Relaxed structures from a DFT study of an adlayer of atomic H on W(110)

They can include metastable forms and reference structures, such as a clean host or a free molecule. Learned potentials proposed many of the starting structures, and made any amorphous part.

A slab (H12W64), relaxed in rev-vdW-DF2 with the first 32 atoms held:
76
Lattice="10.9878 0 0 -3.6626 10.3594 0 0 0 22.5" pbc="T T F"
W 0 0 6
W 2.747 0 6
W 5.494 0 6
W 8.241 0 6
W -0.916 2.59 6
W 1.831 2.59 6
W 4.578 2.59 6
W 7.325 2.59 6
W -1.831 5.18 6
W 0.916 5.18 6
W 3.663 5.18 6
W 6.41 5.18 6
W -2.747 7.769 6
W 0 7.769 6
W 2.747 7.769 6
W 5.494 7.769 6
W 0.916 1.295 8.243
W 3.663 1.295 8.243
W 6.41 1.295 8.243
W 9.156 1.295 8.243
W 0 3.885 8.243
W 2.747 3.885 8.243
W 5.494 3.885 8.243
W 8.241 3.885 8.243
W -0.916 6.475 8.243
W 1.831 6.475 8.243
W 4.578 6.475 8.243
W 7.325 6.475 8.243
W -1.831 9.064 8.243
W 0.916 9.064 8.243
W 3.663 9.064 8.243
W 6.41 9.064 8.243
W -0.908 2.584 10.488
W 1.825 2.594 10.49
W 4.585 2.584 10.488
W 7.319 2.594 10.49
W -1.819 5.17 10.487
W 0.923 5.175 10.488
W 3.675 5.17 10.487
W 6.417 5.174 10.488
W -2.74 7.764 10.488
W -0.006 7.773 10.49
W 2.754 7.764 10.488
W 5.488 7.773 10.49
W -3.65 10.35 10.487
W -0.908 10.354 10.488
W 1.844 10.35 10.487
W 4.586 10.354 10.488
W 0.933 1.264 12.677
W 3.724 1.252 12.662
W 6.427 1.264 12.677
W 9.217 1.252 12.663
W 0.027 3.865 12.722
W 2.782 3.878 12.677
W 5.521 3.865 12.722
W 8.276 3.878 12.677
W -0.898 6.443 12.677
W 1.891 6.431 12.662
W 4.596 6.443 12.677
W 7.385 6.432 12.663
W -1.803 9.045 12.722
W 3.69 9.044 12.722
W 0.951 9.058 12.677
W 6.445 9.058 12.677
H 2.198 0.354 13.788
H 7.693 0.354 13.789
H 1.307 2.959 13.79
H 4.061 2.988 13.789
H 6.802 2.959 13.792
H 9.556 2.989 13.788
H 0.369 5.535 13.788
H 5.861 5.533 13.789
H -0.522 8.139 13.793
H 4.971 8.139 13.792
H 2.23 8.168 13.789
H 7.723 8.167 13.789

A slab (H12W64), relaxed in rev-vdW-DF2 with the first 32 atoms held:
76
Lattice="10.9878 0 0 -3.6626 10.3594 0 0 0 22.5" pbc="T T F"
W 0 0 6
W 2.747 0 6
W 5.494 0 6
W 8.241 0 6
W -0.916 2.59 6
W 1.831 2.59 6
W 4.578 2.59 6
W 7.325 2.59 6
W -1.831 5.18 6
W 0.916 5.18 6
W 3.663 5.18 6
W 6.41 5.18 6
W -2.747 7.769 6
W 0 7.769 6
W 2.747 7.769 6
W 5.494 7.769 6
W 0.916 1.295 8.243
W 3.663 1.295 8.243
W 6.41 1.295 8.243
W 9.156 1.295 8.243
W 0 3.885 8.243
W 2.747 3.885 8.243
W 5.494 3.885 8.243
W 8.241 3.885 8.243
W -0.916 6.475 8.243
W 1.831 6.475 8.243
W 4.578 6.475 8.243
W 7.325 6.475 8.243
W -1.831 9.064 8.243
W 0.916 9.064 8.243
W 3.663 9.064 8.243
W 6.41 9.064 8.243
W -0.911 2.586 10.492
W 1.835 2.588 10.488
W 4.583 2.586 10.492
W 7.329 2.588 10.488
W -1.819 5.171 10.489
W 0.926 5.173 10.488
W 3.675 5.171 10.49
W 6.42 5.173 10.487
W -2.744 7.768 10.488
W 0.005 7.766 10.492
W 2.751 7.768 10.488
W 5.499 7.766 10.492
W -3.652 10.353 10.487
W -0.903 10.351 10.489
W 1.841 10.352 10.488
W 4.591 10.351 10.489
W 0.936 1.258 12.671
W 3.726 1.251 12.678
W 6.43 1.258 12.671
W 9.219 1.251 12.678
W 0.039 3.86 12.68
W 2.778 3.878 12.711
W 5.534 3.86 12.68
W 8.272 3.878 12.711
W -0.853 6.431 12.678
W 1.851 6.438 12.671
W 4.641 6.429 12.678
W 7.346 6.438 12.671
W 0.955 9.039 12.68
W 6.448 9.039 12.68
W -1.8 9.058 12.711
W 3.694 9.058 12.711
H 2.213 0.39 13.797
H 7.707 0.39 13.797
H 1.316 2.971 13.779
H 4.056 2.963 13.788
H 6.809 2.971 13.781
H 9.551 2.963 13.788
H 3.129 5.569 13.797
H 8.622 5.57 13.798
H -0.522 8.143 13.789
H 4.974 8.143 13.788
H 2.231 8.151 13.778
H 7.724 8.151 13.779

A slab (H12W64), relaxed in rev-vdW-DF2 with the first 32 atoms held:
76
Lattice="10.9878 0 0 -3.6626 10.3594 0 0 0 22.5" pbc="T T F"
W 0 0 6
W 2.747 0 6
W 5.494 0 6
W 8.241 0 6
W -0.916 2.59 6
W 1.831 2.59 6
W 4.578 2.59 6
W 7.325 2.59 6
W -1.831 5.18 6
W 0.916 5.18 6
W 3.663 5.18 6
W 6.41 5.18 6
W -2.747 7.769 6
W 0 7.769 6
W 2.747 7.769 6
W 5.494 7.769 6
W 0.916 1.295 8.243
W 3.663 1.295 8.243
W 6.41 1.295 8.243
W 9.156 1.295 8.243
W 0 3.885 8.243
W 2.747 3.885 8.243
W 5.494 3.885 8.243
W 8.241 3.885 8.243
W -0.916 6.475 8.243
W 1.831 6.475 8.243
W 4.578 6.475 8.243
W 7.325 6.475 8.243
W -1.831 9.064 8.243
W 0.916 9.064 8.243
W 3.663 9.064 8.243
W 6.41 9.064 8.243
W -0.904 2.581 10.488
W 1.835 2.588 10.489
W 4.587 2.583 10.488
W 7.327 2.589 10.493
W -1.82 5.172 10.491
W 0.928 5.172 10.488
W 3.673 5.174 10.487
W 6.419 5.173 10.49
W -2.737 7.763 10.49
W 0.001 7.769 10.493
W 2.755 7.764 10.489
W 5.492 7.771 10.488
W -3.654 10.351 10.487
W -0.906 10.354 10.488
W 1.841 10.352 10.492
W 4.586 10.354 10.489
W 0.937 1.277 12.654
W 3.691 1.275 12.691
W 6.449 1.264 12.694
W 9.225 1.253 12.677
W 0.048 3.851 12.7
W 2.772 3.871 12.654
W 5.534 3.876 12.711
W 8.273 3.88 12.679
W -0.9 6.446 12.679
W 1.893 6.424 12.677
W 4.602 6.443 12.681
W 7.387 6.431 12.676
W -1.809 9.03 12.711
W 0.958 9.038 12.694
W 3.712 9.03 12.711
W 6.447 9.053 12.681
H 2.196 0.365 13.77
H 4.95 0.384 13.805
H 7.722 0.365 13.79
H 4.051 2.988 13.77
H 6.795 2.953 13.796
H 9.563 2.977 13.781
H 0.381 5.531 13.781
H 5.876 5.551 13.793
H -0.52 8.148 13.796
H 2.231 8.137 13.79
H 4.976 8.136 13.799
H 7.713 8.15 13.793

A slab (H12W64), relaxed in rev-vdW-DF2 with the first 32 atoms held:
76
Lattice="10.9878 0 0 -3.6626 10.3594 0 0 0 22.5" pbc="T T F"
W 0 0 6
W 2.747 0 6
W 5.494 0 6
W 8.241 0 6
W -0.916 2.59 6
W 1.831 2.59 6
W 4.578 2.59 6
W 7.325 2.59 6
W -1.831 5.18 6
W 0.916 5.18 6
W 3.663 5.18 6
W 6.41 5.18 6
W -2.747 7.769 6
W 0 7.769 6
W 2.747 7.769 6
W 5.494 7.769 6
W 0.916 1.295 8.243
W 3.663 1.295 8.243
W 6.41 1.295 8.243
W 9.156 1.295 8.243
W 0 3.885 8.243
W 2.747 3.885 8.243
W 5.494 3.885 8.243
W 8.241 3.885 8.243
W -0.916 6.475 8.243
W 1.831 6.475 8.243
W 4.578 6.475 8.243
W 7.325 6.475 8.243
W -1.831 9.064 8.243
W 0.916 9.064 8.243
W 3.663 9.064 8.243
W 6.41 9.064 8.243
W -0.908 2.583 10.489
W 1.832 2.589 10.494
W 4.584 2.587 10.488
W 7.324 2.59 10.489
W -1.823 5.172 10.491
W 0.927 5.173 10.487
W 3.672 5.173 10.487
W 6.418 5.173 10.489
W -2.736 7.762 10.489
W 0.003 7.769 10.488
W 2.756 7.763 10.488
W 5.493 7.771 10.492
W -3.653 10.353 10.486
W -0.909 10.355 10.488
W 1.838 10.356 10.492
W 4.584 10.356 10.489
W 3.707 1.248 12.691
W 0.932 1.262 12.68
W 6.453 1.269 12.699
W 9.214 1.251 12.671
W 0.028 3.857 12.712
W 2.787 3.878 12.674
W 5.524 3.874 12.71
W 8.272 3.872 12.676
W 4.595 6.439 12.677
W 7.397 6.438 12.68
W -0.896 6.464 12.652
W 1.872 6.45 12.679
W -1.794 9.03 12.698
W 0.936 9.033 12.671
W 3.718 9.033 12.711
W 6.445 9.064 12.681
H 2.203 0.356 13.785
H 4.965 0.372 13.8
H 7.713 0.36 13.8
H 1.319 2.971 13.786
H 4.052 2.971 13.777
H 6.791 2.97 13.803
H 9.553 2.977 13.784
H 0.371 5.546 13.767
H 5.883 5.558 13.783
H 4.974 8.12 13.791
H 2.223 8.152 13.78
H 7.72 8.153 13.788

A slab (H16W64), relaxed in rev-vdW-DF2 with the first 32 atoms held:
80
Lattice="10.9878 0 0 -3.6626 10.3594 0 0 0 22.5" pbc="T T F"
W 0 0 6
W 2.747 0 6
W 5.494 0 6
W 8.241 0 6
W -0.916 2.59 6
W 1.831 2.59 6
W 4.578 2.59 6
W 7.325 2.59 6
W -1.831 5.18 6
W 0.916 5.18 6
W 3.663 5.18 6
W 6.41 5.18 6
W -2.747 7.769 6
W 0 7.769 6
W 2.747 7.769 6
W 5.494 7.769 6
W 0.916 1.295 8.243
W 3.663 1.295 8.243
W 6.41 1.295 8.243
W 9.156 1.295 8.243
W 0 3.885 8.243
W 2.747 3.885 8.243
W 5.494 3.885 8.243
W 8.241 3.885 8.243
W -0.916 6.475 8.243
W 1.831 6.475 8.243
W 4.578 6.475 8.243
W 7.325 6.475 8.243
W -1.831 9.064 8.243
W 0.916 9.064 8.243
W 3.663 9.064 8.243
W 6.41 9.064 8.243
W 2.741 0.005 10.488
W 5.487 0.005 10.488
W 8.235 0.005 10.488
W 10.981 0.005 10.488
W 1.825 2.595 10.488
W 4.572 2.595 10.488
W 7.319 2.595 10.488
W 10.066 2.595 10.488
W 0.909 5.184 10.488
W 3.656 5.184 10.488
W 6.403 5.184 10.488
W 9.15 5.184 10.488
W -0.006 7.774 10.488
W 2.741 7.774 10.488
W 5.487 7.774 10.488
W 8.234 7.774 10.488
W 0.873 1.326 12.692
W 3.619 1.326 12.692
W 6.366 1.326 12.691
W 9.113 1.325 12.692
W -0.043 3.915 12.692
W 2.704 3.916 12.692
W 5.451 3.916 12.692
W 8.198 3.916 12.692
W -0.959 6.505 12.692
W 1.788 6.505 12.692
W 4.535 6.505 12.691
W 7.282 6.505 12.692
W -1.874 9.095 12.692
W 0.873 9.095 12.692
W 3.619 9.095 12.692
W 6.367 9.095 12.692
H -0.392 2.22 13.794
H 2.355 2.22 13.794
H 5.102 2.22 13.794
H 7.849 2.22 13.795
H -1.307 4.809 13.795
H 1.439 4.809 13.795
H 4.186 4.81 13.795
H 6.933 4.809 13.795
H -2.224 7.399 13.794
H 0.524 7.4 13.794
H 3.271 7.4 13.794
H 6.018 7.4 13.794
H -3.139 9.989 13.795
H -0.392 9.989 13.795
H 2.355 9.989 13.795
H 5.102 9.989 13.795

A slab (H16W64), relaxed in rev-vdW-DF2 with the first 32 atoms held:
80
Lattice="10.9878 0 0 -3.6626 10.3594 0 0 0 22.5" pbc="T T F"
W 0 0 6
W 2.747 0 6
W 5.494 0 6
W 8.241 0 6
W -0.916 2.59 6
W 1.831 2.59 6
W 4.578 2.59 6
W 7.325 2.59 6
W -1.831 5.18 6
W 0.916 5.18 6
W 3.663 5.18 6
W 6.41 5.18 6
W -2.747 7.769 6
W 0 7.769 6
W 2.747 7.769 6
W 5.494 7.769 6
W 0.916 1.295 8.243
W 3.663 1.295 8.243
W 6.41 1.295 8.243
W 9.156 1.295 8.243
W 0 3.885 8.243
W 2.747 3.885 8.243
W 5.494 3.885 8.243
W 8.241 3.885 8.243
W -0.916 6.475 8.243
W 1.831 6.475 8.243
W 4.578 6.475 8.243
W 7.325 6.475 8.243
W -1.831 9.064 8.243
W 0.916 9.064 8.243
W 3.663 9.064 8.243
W 6.41 9.064 8.243
W 2.738 0.007 10.491
W 5.484 -0.001 10.482
W 8.238 0.003 10.493
W 10.977 0.009 10.493
W -0.915 2.59 10.489
W 1.819 2.597 10.493
W 4.572 2.589 10.49
W 7.319 2.591 10.493
W 0.913 5.182 10.493
W 3.661 5.181 10.484
W 6.399 5.188 10.478
W 9.153 5.185 10.493
W -2.748 7.776 10.49
W -0.002 7.779 10.482
W 2.744 7.772 10.484
W 5.492 7.771 10.484
W 8.203 3.913 12.616
W 0.86 1.335 12.665
W 3.636 1.328 12.7
W 6.377 1.324 12.72
W 9.071 1.302 12.734
W 2.702 3.909 12.709
W 5.459 3.904 12.689
W -0.034 3.964 12.735
W -0.954 6.497 12.719
W 1.804 6.5 12.672
W 4.548 6.496 12.681
W 7.296 6.502 12.688
W -1.871 9.08 12.7
W 0.869 9.098 12.683
W 3.631 9.083 12.673
W 6.372 9.1 12.709
H 9.588 2.933 13.708
H 2.351 2.217 13.794
H 5.122 2.22 13.829
H 4.204 4.801 13.798
H 6.957 4.793 13.771
H -2.216 7.381 13.829
H 0.545 7.422 13.773
H 3.273 7.399 13.771
H 6.031 7.386 13.798
H -3.137 9.994 13.795
H -0.396 9.993 13.789
H 2.341 9.962 13.773
H 1.531 4.799 13.862
H 5.141 9.904 13.862
H 7.721 1.561 14.032
H -0.734 5.149 14.031

A slab (H16W64), relaxed in rev-vdW-DF2 with the first 32 atoms held:
80
Lattice="10.9878 0 0 -3.6626 10.3594 0 0 0 22.5" pbc="T T F"
W 0 0 6
W 2.747 0 6
W 5.494 0 6
W 8.241 0 6
W -0.916 2.59 6
W 1.831 2.59 6
W 4.578 2.59 6
W 7.325 2.59 6
W -1.831 5.18 6
W 0.916 5.18 6
W 3.663 5.18 6
W 6.41 5.18 6
W -2.747 7.769 6
W 0 7.769 6
W 2.747 7.769 6
W 5.494 7.769 6
W 0.916 1.295 8.243
W 3.663 1.295 8.243
W 6.41 1.295 8.243
W 9.156 1.295 8.243
W 0 3.885 8.243
W 2.747 3.885 8.243
W 5.494 3.885 8.243
W 8.241 3.885 8.243
W -0.916 6.475 8.243
W 1.831 6.475 8.243
W 4.578 6.475 8.243
W 7.325 6.475 8.243
W -1.831 9.064 8.243
W 0.916 9.064 8.243
W 3.663 9.064 8.243
W 6.41 9.064 8.243
W 0 0.005 10.49
W 8.241 0.005 10.485
W 1.834 2.587 10.482
W 4.574 2.59 10.472
W 7.314 2.596 10.493
W 10.073 2.583 10.492
W -1.835 5.189 10.476
W 0.904 5.177 10.473
W 3.67 5.186 10.496
W 6.399 5.196 10.497
W -2.749 7.777 10.489
W -0.006 7.763 10.488
W 2.748 7.77 10.501
W 5.487 7.783 10.495
W -0.917 10.355 10.492
W 1.827 10.356 10.494
W 6.369 1.347 12.617
W 2.705 3.857 12.617
W 0.853 1.279 12.728
W 3.636 1.302 12.68
W 9.123 1.398 12.745
W -0.039 3.893 12.664
W 5.475 3.94 12.729
W 8.216 3.899 12.713
W -0.927 6.508 12.693
W 1.825 6.472 12.69
W 7.3 6.494 12.657
W -1.844 9.084 12.721
W 0.926 9.082 12.723
W 3.634 9.082 12.703
W 6.386 9.092 12.656
W 4.485 6.438 12.79
H 7.721 0.379 13.696
H 1.415 4.765 13.711
H 2.354 2.193 13.768
H 5.141 2.247 13.784
H -1.278 4.835 13.765
H 7.034 4.824 13.837
H 0.531 7.339 13.797
H -2.21 7.407 13.786
H 4.98 8.179 13.776
H -0.347 9.969 13.831
H -0.319 2.142 13.89
H -3.084 9.971 13.852
H 8.443 2.568 14.048
H 2.279 9.137 14.037
H 4.853 5.106 14.094
H 3.127 6.56 14.076

A slab (H16W64), relaxed in rev-vdW-DF2 with the first 32 atoms held:
80
Lattice="10.9878 0 0 -3.6626 10.3594 0 0 0 22.5" pbc="T T F"
W 0 0 6
W 2.747 0 6
W 5.494 0 6
W 8.241 0 6
W -0.916 2.59 6
W 1.831 2.59 6
W 4.578 2.59 6
W 7.325 2.59 6
W -1.831 5.18 6
W 0.916 5.18 6
W 3.663 5.18 6
W 6.41 5.18 6
W -2.747 7.769 6
W 0 7.769 6
W 2.747 7.769 6
W 5.494 7.769 6
W 0.916 1.295 8.243
W 3.663 1.295 8.243
W 6.41 1.295 8.243
W 9.156 1.295 8.243
W 0 3.885 8.243
W 2.747 3.885 8.243
W 5.494 3.885 8.243
W 8.241 3.885 8.243
W -0.916 6.475 8.243
W 1.831 6.475 8.243
W 4.578 6.475 8.243
W 7.325 6.475 8.243
W -1.831 9.064 8.243
W 0.916 9.064 8.243
W 3.663 9.064 8.243
W 6.41 9.064 8.243
W 2.728 0.003 10.493
W 5.482 0.002 10.478
W 8.232 0.011 10.491
W 10.978 0.006 10.497
W -0.903 2.587 10.499
W 1.819 2.592 10.5
W 4.577 2.582 10.484
W 7.318 2.592 10.483
W -1.827 5.193 10.49
W 0.908 5.189 10.501
W 3.658 5.181 10.484
W 6.39 5.193 10.474
W -2.742 7.767 10.491
W -0.001 7.776 10.487
W 2.752 7.771 10.486
W 5.489 7.773 10.483
W 8.189 3.919 12.592
W 3.635 1.335 12.69
W 6.386 1.305 12.728
W 9.059 1.266 12.709
W 2.738 3.94 12.666
W 5.482 3.909 12.682
W -0.947 6.468 12.739
W 1.807 6.497 12.687
W 4.569 6.517 12.711
W 7.312 6.489 12.698
W -1.874 9.091 12.701
W 0.853 9.088 12.676
W 3.629 9.066 12.652
W 6.354 9.107 12.663
W 0.884 1.35 12.751
W -0.056 3.912 12.766
H 9.395 2.98 13.701
H 2.33 9.961 13.747
H 2.425 2.228 13.811
H 5.12 2.205 13.824
H 4.25 4.835 13.796
H 6.951 4.755 13.785
H 1.654 4.919 13.849
H -2.23 7.352 13.831
H 0.525 7.402 13.78
H 3.303 7.413 13.801
H 6.032 7.366 13.809
H -3.146 10.008 13.804
H -0.406 9.989 13.787
H 7.727 1.375 14.048
H 0.314 2.54 14.085
H -0.677 5.142 14.067

A slab (H19W64), relaxed in rev-vdW-DF2 with the first 32 atoms held:
83
Lattice="10.9878 0 0 -3.6626 10.3594 0 0 0 22.5" pbc="T T F"
W 0 0 6
W 2.747 0 6
W 5.494 0 6
W 8.241 0 6
W -0.916 2.59 6
W 1.831 2.59 6
W 4.578 2.59 6
W 7.325 2.59 6
W -1.831 5.18 6
W 0.916 5.18 6
W 3.663 5.18 6
W 6.41 5.18 6
W -2.747 7.769 6
W 0 7.769 6
W 2.747 7.769 6
W 5.494 7.769 6
W 0.916 1.295 8.243
W 3.663 1.295 8.243
W 6.41 1.295 8.243
W 9.156 1.295 8.243
W 0 3.885 8.243
W 2.747 3.885 8.243
W 5.494 3.885 8.243
W 8.241 3.885 8.243
W -0.916 6.475 8.243
W 1.831 6.475 8.243
W 4.578 6.475 8.243
W 7.325 6.475 8.243
W -1.831 9.064 8.243
W 0.916 9.064 8.243
W 3.663 9.064 8.243
W 6.41 9.064 8.243
W 8.244 0.006 10.485
W -0.915 2.588 10.506
W 1.823 2.584 10.474
W 4.584 2.589 10.47
W 7.335 2.596 10.484
W -1.826 5.181 10.503
W 0.915 5.174 10.479
W 3.668 5.18 10.472
W 6.419 5.194 10.484
W -2.747 7.769 10.497
W -0.006 7.766 10.499
W 2.747 7.775 10.482
W 5.499 7.775 10.487
W -0.92 10.336 10.492
W 7.321 10.349 10.507
W 1.84 10.357 10.474
W 3.71 1.304 12.611
W 0.962 1.31 12.742
W 6.347 1.275 12.668
W 9.159 1.279 12.721
W 8.223 3.845 12.747
W 0.018 3.861 12.717
W 2.817 3.902 12.655
W 5.47 3.895 12.667
W -0.916 6.413 12.677
W 7.345 6.42 12.73
W 1.915 6.463 12.68
W 4.562 6.494 12.698
W 0.898 9.028 12.732
W 3.592 9.06 12.682
W 6.431 9.078 12.701
W -1.796 9.144 12.775
H 7.643 0.374 13.736
H 2.445 2.197 13.719
H 1.526 4.787 13.731
H 0.564 7.273 13.735
H 4.965 8.164 13.72
H 6.729 2.992 13.765
H 5.84 5.658 13.815
H 7.719 8.111 13.784
H 9.829 0.079 14.02
H 5.007 1.184 13.994
H 8.875 2.632 14.044
H 4.137 3.865 14.007
H -0.61 5.073 14.01
H 8.036 5.262 14.042
H 3.229 6.465 14.042
H 2.268 9.028 14.039
H 1.362 0.036 14.09
H 0.339 2.539 14.052
H -0.449 9.116 14.092

A slab (H19W64), relaxed in rev-vdW-DF2 with the first 32 atoms held:
83
Lattice="10.9878 0 0 -3.6626 10.3594 0 0 0 22.5" pbc="T T F"
W 0 0 6
W 2.747 0 6
W 5.494 0 6
W 8.241 0 6
W -0.916 2.59 6
W 1.831 2.59 6
W 4.578 2.59 6
W 7.325 2.59 6
W -1.831 5.18 6
W 0.916 5.18 6
W 3.663 5.18 6
W 6.41 5.18 6
W -2.747 7.769 6
W 0 7.769 6
W 2.747 7.769 6
W 5.494 7.769 6
W 0.916 1.295 8.243
W 3.663 1.295 8.243
W 6.41 1.295 8.243
W 9.156 1.295 8.243
W 0 3.885 8.243
W 2.747 3.885 8.243
W 5.494 3.885 8.243
W 8.241 3.885 8.243
W -0.916 6.475 8.243
W 1.831 6.475 8.243
W 4.578 6.475 8.243
W 7.325 6.475 8.243
W -1.831 9.064 8.243
W 0.916 9.064 8.243
W 3.663 9.064 8.243
W 6.41 9.064 8.243
W 8.243 0.001 10.471
W -0.909 2.593 10.492
W 1.823 2.585 10.473
W 4.572 2.586 10.465
W 7.339 2.609 10.491
W -1.823 5.194 10.51
W 0.918 5.185 10.488
W 3.667 5.173 10.482
W 6.412 5.192 10.489
W -2.743 7.769 10.505
W -0.007 7.766 10.507
W 2.747 7.768 10.489
W 5.488 7.766 10.492
W -0.924 10.339 10.49
W 1.831 10.356 10.47
W 7.316 10.35 10.496
W 6.335 1.248 12.62
W 3.715 1.315 12.616
W 0.949 1.34 12.725
W 9.13 1.287 12.709
W 8.163 3.778 12.725
W -0.015 3.862 12.699
W 2.841 3.922 12.673
W 5.51 3.897 12.668
W 1.896 6.466 12.697
W 4.604 6.517 12.737
W 7.347 6.476 12.723
W 0.881 9.014 12.734
W 3.572 9.052 12.684
W 6.424 9.138 12.682
W -0.971 6.365 12.766
W -1.799 9.197 12.767
H 7.622 0.358 13.711
H 2.452 2.246 13.705
H 1.538 4.808 13.731
H 4.935 8.233 13.736
H 0.539 7.245 13.784
H 7.715 8.261 13.758
H 9.791 0.091 14.021
H 5.028 1.315 13.979
H 0.308 2.546 14.036
H 6.823 3.881 14.039
H 4.171 4.007 14.013
H -0.679 5.004 14.042
H 5.965 6.3 14.041
H 3.229 6.497 14.044
H 2.257 9.029 14.046
H 1.378 0.083 14.082
H 8.73 2.559 14.055
H 8.658 6.364 14.086
H -0.453 9.145 14.091

A slab (H19W64), relaxed in rev-vdW-DF2 with the first 32 atoms held:
83
Lattice="10.9878 0 0 -3.6626 10.3594 0 0 0 22.5" pbc="T T F"
W 0 0 6
W 2.747 0 6
W 5.494 0 6
W 8.241 0 6
W -0.916 2.59 6
W 1.831 2.59 6
W 4.578 2.59 6
W 7.325 2.59 6
W -1.831 5.18 6
W 0.916 5.18 6
W 3.663 5.18 6
W 6.41 5.18 6
W -2.747 7.769 6
W 0 7.769 6
W 2.747 7.769 6
W 5.494 7.769 6
W 0.916 1.295 8.243
W 3.663 1.295 8.243
W 6.41 1.295 8.243
W 9.156 1.295 8.243
W 0 3.885 8.243
W 2.747 3.885 8.243
W 5.494 3.885 8.243
W 8.241 3.885 8.243
W -0.916 6.475 8.243
W 1.831 6.475 8.243
W 4.578 6.475 8.243
W 7.325 6.475 8.243
W -1.831 9.064 8.243
W 0.916 9.064 8.243
W 3.663 9.064 8.243
W 6.41 9.064 8.243
W 2.741 0.002 10.457
W 8.237 0.006 10.497
W 1.826 2.595 10.466
W 4.592 2.603 10.486
W 7.327 2.592 10.51
W 10.07 2.58 10.495
W 0.91 5.173 10.493
W 3.671 5.188 10.494
W 6.417 5.181 10.502
W 9.152 5.177 10.504
W -0.01 7.756 10.484
W 2.753 7.766 10.469
W 5.501 7.774 10.49
W 8.242 7.76 10.506
W -3.66 10.354 10.494
W 1.835 10.354 10.464
W 3.657 1.249 12.58
W 0.915 9.104 12.603
W 0.935 1.203 12.686
W 6.4 1.308 12.735
W 9.189 1.303 12.743
W 0.059 3.925 12.673
W 2.74 3.854 12.706
W 8.256 3.898 12.726
W 4.533 6.431 12.681
W 7.318 6.446 12.727
W 1.859 6.509 12.708
W 6.391 9.05 12.735
W -1.811 9.051 12.701
W 3.685 9.137 12.675
W 5.409 3.808 12.76
W -0.81 6.564 12.769
H 2.372 2.11 13.699
H -0.294 2.203 13.738
H 4.895 8.149 13.747
H 2.222 8.243 13.686
H 4.836 0.359 13.753
H -1.176 4.844 13.763
H 5.769 5.527 13.779
H 7.09 0.107 14.026
H 8.553 2.533 14.041
H 1.387 4.056 14.019
H 3.194 6.271 14.024
H 7.086 7.846 14.021
H -2.371 10.279 14.034
H 9.656 0.009 14.053
H 6.062 2.619 14.077
H 4.062 3.811 14.069
H 7.79 5.173 14.062
H 0.538 6.515 14.076
H -1.392 7.791 14.075

A slab (H19W64), relaxed in rev-vdW-DF2 with the first 32 atoms held:
83
Lattice="10.9878 0 0 -3.6626 10.3594 0 0 0 22.5" pbc="T T F"
W 0 0 6
W 2.747 0 6
W 5.494 0 6
W 8.241 0 6
W -0.916 2.59 6
W 1.831 2.59 6
W 4.578 2.59 6
W 7.325 2.59 6
W -1.831 5.18 6
W 0.916 5.18 6
W 3.663 5.18 6
W 6.41 5.18 6
W -2.747 7.769 6
W 0 7.769 6
W 2.747 7.769 6
W 5.494 7.769 6
W 0.916 1.295 8.243
W 3.663 1.295 8.243
W 6.41 1.295 8.243
W 9.156 1.295 8.243
W 0 3.885 8.243
W 2.747 3.885 8.243
W 5.494 3.885 8.243
W 8.241 3.885 8.243
W -0.916 6.475 8.243
W 1.831 6.475 8.243
W 4.578 6.475 8.243
W 7.325 6.475 8.243
W -1.831 9.064 8.243
W 0.916 9.064 8.243
W 3.663 9.064 8.243
W 6.41 9.064 8.243
W 5.488 0 10.493
W 1.822 2.575 10.483
W 4.582 2.585 10.457
W 7.332 2.586 10.466
W 10.068 2.582 10.493
W -1.826 5.19 10.493
W 0.911 5.184 10.469
W 3.656 5.182 10.464
W 6.417 5.198 10.485
W -2.748 7.777 10.502
W 0.002 7.778 10.489
W 2.754 7.769 10.496
W 5.496 7.772 10.51
W -0.925 10.358 10.506
W 4.57 10.354 10.495
W 7.324 10.355 10.503
W 2.785 3.898 12.602
W 5.453 3.865 12.579
W 3.643 1.309 12.701
W 6.316 1.284 12.685
W 9.175 1.364 12.673
W 0.024 3.922 12.708
W 8.214 3.868 12.705
W -0.941 6.418 12.68
W 1.894 6.519 12.674
W 4.595 6.471 12.734
W -1.855 9.048 12.726
W 0.909 9.042 12.734
W 3.66 9.099 12.742
W 6.418 9.084 12.726
W 0.965 1.424 12.768
W 7.282 6.37 12.759
H 7.669 0.457 13.737
H 6.693 2.941 13.697
H 1.537 4.844 13.686
H 0.558 7.332 13.746
H 10.453 0.505 13.762
H 4.221 4.682 13.751
H -2.205 7.281 13.779
H 4.987 1.193 14.033
H 8.857 2.661 14.018
H -0.646 5.101 14.023
H 3.232 6.721 14.025
H 5.031 8.907 14.04
H -0.456 9.298 14.02
H 2.316 1.287 14.074
H 0.472 2.679 14.075
H 7.736 5.101 14.068
H 5.943 6.586 14.076
H 2.284 9.107 14.052
H 7.776 9.068 14.062
